Relaxed crystal structures

In2As2Te5 (P-3m1), relaxed in vdW-DF-cx:
{"group": "P-3m1", "cell": {"a": 4.214, "c": 16.634}, "sites": [["As", "2d", "1/3", "2/3", 0.1021], ["In", "2c", 0, 0, 0.3235], ["Te", "1a", 0, 0, 0], ["Te", "2d", "1/3", "2/3", 0.4159], ["Te", "2d", "1/3", "2/3", 0.8014]]}

Bi2Al2Te5 (P-3m1), relaxed in vdW-DF-cx:
{"group": "P-3m1", "cell": {"a": 4.098, "c": 18.024}, "sites": [["Bi", "2d", "1/3", "2/3", 0.1203], ["Al", "2c", 0, 0, 0.3395], ["Te", "1a", 0, 0, 0], ["Te", "2d", "1/3", "2/3", 0.4149], ["Te", "2d", "1/3", "2/3", 0.7625]]}

Al2Sb2Te5 (P-3m1), relaxed in vdW-DF-cx:
{"group": "P-3m1", "cell": {"a": 4.094, "c": 17.568}, "sites": [["Sb", "2d", "1/3", "2/3", 0.1169], ["Al", "2c", 0, 0, 0.3353], ["Te", "1a", 0, 0, 0], ["Te", "2d", "1/3", "2/3", 0.4123], ["Te", "2d", "1/3", "2/3", 0.7705]]}

In2Sb2Te5 (P-3m1), relaxed in vdW-DF-cx:
{"group": "P-3m1", "cell": {"a": 4.287, "c": 17.442}, "sites": [["Sb", "2d", "1/3", "2/3", 0.1125], ["In", "2c", 0, 0, 0.3367], ["Te", "1a", 0, 0, 0], ["Te", "2d", "1/3", "2/3", 0.4222], ["Te", "2d", "1/3", "2/3", 0.7848]]}

AlTe (Fm-3m), relaxed in vdW-DF-cx:
{"group": "Fm-3m", "cell": {"a": 5.819}, "sites": [["Al", "4a", 0, 0, 0], ["Te", "4b", 0.5, 0.5, 0.5]]}

Al2As2Te5 (P-3m1), relaxed in vdW-DF-cx:
{"group": "P-3m1", "cell": {"a": 4.056, "c": 16.598}, "sites": [["As", "2d", "1/3", "2/3", 0.1058], ["Al", "2c", 0, 0, 0.3225], ["Te", "1a", 0, 0, 0], ["Te", "2d", "1/3", "2/3", 0.4054], ["Te", "2d", "1/3", "2/3", 0.7903]]}
